Relaxed structures: Pnma YCuS2(100) on Fd-3m Si(100)

3 cells of YCuS2(100) on 5 of Si(100), with [010] along [011]; the film is strained by +2.8% and −2.3% in the plane and −0.4% along its normal. The learned potential PET-MAD placed the film on the substrate, for up to three pairs of terminations. DFT then relaxed up to 6 Å on each side of the interface, with the rest of the substrate held and the rest of the film rigid, and the same atoms of each slab alone.

The interface (18 Cu, 10 H, 36 S, 85 Si and 18 Y atoms), relaxed in r2SCAN+rVV10:
167
Lattice="3.8403 0 0 0 19.2015 0 0 0 57.6" pbc="T T F"
H 1.923 1.659 7.065
H 1.923 5.5 7.065
H 1.923 9.34 7.065
H 1.923 13.18 7.065
H 1.923 17.021 7.065
H 1.915 3.691 8.215
H 1.915 7.531 8.215
H 1.915 11.371 8.215
H 1.915 15.211 8.215
H 1.915 19.052 8.215
Si 1.92 2.223 8.439
Si 1.92 6.063 8.439
Si 1.92 9.904 8.439
Si 1.92 13.744 8.439
Si 1.92 17.584 8.439
Si 3.839 1.895 9.73
Si 3.839 5.736 9.73
Si 3.839 9.576 9.73
Si 3.839 13.416 9.73
Si 3.839 17.257 9.73
Si 0 3.818 11.086
Si 0 7.658 11.086
Si 0 11.498 11.086
Si 0 15.339 11.086
Si 0 19.179 11.086
Si 1.92 0.002 12.443
Si 1.92 3.842 12.443
Si 1.92 7.683 12.443
Si 1.92 11.523 12.443
Si 1.92 15.363 12.443
Si 1.92 1.92 13.797
Si 1.92 5.76 13.797
Si 1.92 9.601 13.797
Si 1.92 13.441 13.797
Si 1.92 17.281 13.797
Si 0 1.92 15.155
Si 0 5.76 15.155
Si 0 9.601 15.155
Si 0 13.441 15.155
Si 0 17.281 15.155
Si 0 0 16.513
Si 0 3.84 16.513
Si 0 7.681 16.513
Si 0 11.521 16.513
Si 0 15.361 16.513
Si 1.92 0 17.87
Si 1.92 3.84 17.87
Si 1.92 7.681 17.87
Si 1.92 11.521 17.87
Si 1.92 15.361 17.87
Si 1.92 1.92 19.228
Si 1.92 5.76 19.228
Si 1.92 9.601 19.228
Si 1.92 13.441 19.228
Si 1.92 17.281 19.228
Si 0 1.92 20.586
Si 0 5.76 20.586
Si 0 9.601 20.586
Si 0 13.441 20.586
Si 0 17.281 20.586
Si 0 0 21.944
Si 0 3.84 21.944
Si 0 7.681 21.944
Si 0 11.521 21.944
Si 0 15.361 21.944
Si 1.92 0 23.301
Si 1.92 3.84 23.301
Si 1.92 7.681 23.301
Si 1.92 11.521 23.301
Si 1.92 15.361 23.301
Si 1.92 1.92 24.659
Si 1.92 5.76 24.659
Si 1.92 9.601 24.659
Si 1.92 13.441 24.659
Si 1.92 17.281 24.659
Si 3.837 1.943 25.991
Si 0.001 5.743 26.018
Si 0.017 9.617 25.995
Si 0 13.443 26.067
Si 3.826 17.247 26.056
Si 3.812 0.03 27.319
Si 0.014 7.693 27.309
Si 3.827 3.827 27.402
Si 0.119 11.49 27.409
Si 3.734 15.347 27.516
Si 1.889 0.137 28.676
Si 1.936 7.782 28.674
Si 1.904 3.76 28.799
Si 2.072 11.437 28.801
Si 1.775 15.278 28.971
Si 1.885 5.814 29.87
Si 1.882 17.421 29.96
Si 1.885 1.907 30.217
Si 1.983 9.523 30.223
Si 2.547 13.341 30.153
S 1.847 6.043 32.009
S 1.598 12.167 31.959
S 1.822 18.191 31.999
Y 3.762 8.026 32.244
Y 3.739 0.972 32.508
Y 3.584 13.754 32.811
S 1.792 2.466 33.94
S 1.809 8.999 34.001
S 1.699 15.305 34.026
Cu 1.786 4.825 34.079
Cu 1.774 11.333 34.118
Cu 1.758 17.626 34.225
S 3.708 5.786 34.977
S 3.684 18.611 35.008
Cu 3.706 3.414 35.145
S 3.676 12.182 35.12
Cu 3.719 9.813 35.172
Cu 3.655 16.186 35.16
Y 1.768 0.955 36.291
Y 1.777 7.296 36.261
Y 1.758 13.745 36.351
S 3.688 2.513 37.243
S 3.688 8.913 37.243
S 3.688 15.314 37.243
S 1.771 5.714 38.46
S 1.771 12.115 38.46
S 1.771 18.515 38.46
Y 3.692 4.133 39.394
Y 3.692 10.533 39.394
Y 3.692 16.934 39.394
Cu 1.77 0.219 40.563
Cu 1.77 6.62 40.563
Cu 1.77 13.02 40.563
S 1.771 2.598 40.677
S 1.771 8.998 40.677
S 1.771 15.399 40.677
S 3.688 5.766 41.697
S 3.688 12.167 41.697
S 3.688 18.567 41.697
Cu 3.692 1.75 41.81
Cu 3.692 8.151 41.81
Cu 3.692 14.551 41.81
Y 1.769 4.232 42.982
Y 1.769 10.633 42.982
Y 1.769 17.033 42.982
S 3.69 2.647 43.916
S 3.69 9.048 43.916
S 3.69 15.448 43.916
S 1.766 5.846 45.134
S 1.766 12.246 45.134
S 1.766 18.647 45.134
Y 3.686 1.016 46.054
Y 3.686 7.417 46.054
Y 3.686 13.817 46.054
S 1.768 2.644 47.254
Cu 1.767 5.006 47.273
S 1.768 9.044 47.254
Cu 1.767 11.407 47.273
S 1.768 15.445 47.254
Cu 1.767 17.807 47.273
S 3.688 5.837 48.403
S 3.688 12.237 48.403
S 3.688 18.637 48.403
Cu 3.695 3.46 48.511
Cu 3.695 9.861 48.511
Cu 3.695 16.261 48.511
Y 1.768 1.206 49.495
Y 1.768 7.606 49.495
Y 1.768 14.007 49.495
S 3.688 2.525 50.594
S 3.688 8.926 50.594
S 3.688 15.326 50.594

The strained slab of Pnma YCuS2(100) alone (18 Cu, 36 S and 18 Y atoms), relaxed in r2SCAN+rVV10:
72
Lattice="3.8403 0 0 0 19.2015 0 0 0 32" pbc="T T F"
S 1.783 5.76 6.61
S 1.785 12.16 6.611
S 1.782 18.561 6.61
Y 3.703 0.713 7.68
Y 3.703 7.113 7.68
Y 3.704 13.514 7.68
Cu 1.782 4.856 8.705
Cu 1.788 11.26 8.708
Cu 1.782 17.659 8.706
S 1.783 2.49 8.762
S 1.784 8.891 8.762
S 1.783 15.292 8.762
Cu 3.701 3.302 9.916
S 3.703 5.677 9.938
Cu 3.706 9.699 9.915
S 3.704 12.077 9.938
Cu 3.702 16.102 9.916
S 3.703 18.478 9.938
Y 1.783 0.92 11.129
Y 1.783 7.321 11.129
Y 1.783 13.721 11.129
S 3.703 2.486 12.056
S 3.703 8.887 12.056
S 3.703 15.287 12.056
S 1.786 5.688 13.273
S 1.786 12.088 13.273
S 1.786 18.489 13.273
Y 3.707 4.106 14.207
Y 3.707 10.507 14.207
Y 3.707 16.907 14.207
Cu 1.785 0.193 15.376
Cu 1.785 6.593 15.376
Cu 1.785 12.994 15.376
S 1.787 2.571 15.49
S 1.787 8.972 15.49
S 1.787 15.373 15.49
S 3.704 5.74 16.51
S 3.704 12.141 16.51
S 3.704 18.541 16.51
Cu 3.707 1.724 16.623
Cu 3.707 8.125 16.623
Cu 3.707 14.525 16.623
Y 1.785 4.206 17.795
Y 1.785 10.607 17.795
Y 1.785 17.007 17.795
S 3.705 2.621 18.729
S 3.705 9.021 18.729
S 3.705 15.422 18.729
S 1.782 5.819 19.947
S 1.782 12.22 19.947
S 1.782 18.62 19.947
Y 3.702 0.99 20.867
Y 3.702 7.391 20.867
Y 3.702 13.791 20.867
S 1.783 2.618 22.067
Cu 1.783 4.98 22.086
S 1.783 9.018 22.067
Cu 1.783 11.38 22.086
S 1.783 15.419 22.067
Cu 1.783 17.781 22.086
S 3.704 5.81 23.216
S 3.704 12.211 23.216
S 3.704 18.611 23.216
Cu 3.71 3.434 23.325
Cu 3.71 9.834 23.325
Cu 3.71 16.235 23.325
Y 1.783 1.179 24.308
Y 1.783 7.58 24.308
Y 1.783 13.98 24.308
S 3.704 2.499 25.407
S 3.704 8.899 25.407
S 3.704 15.3 25.407
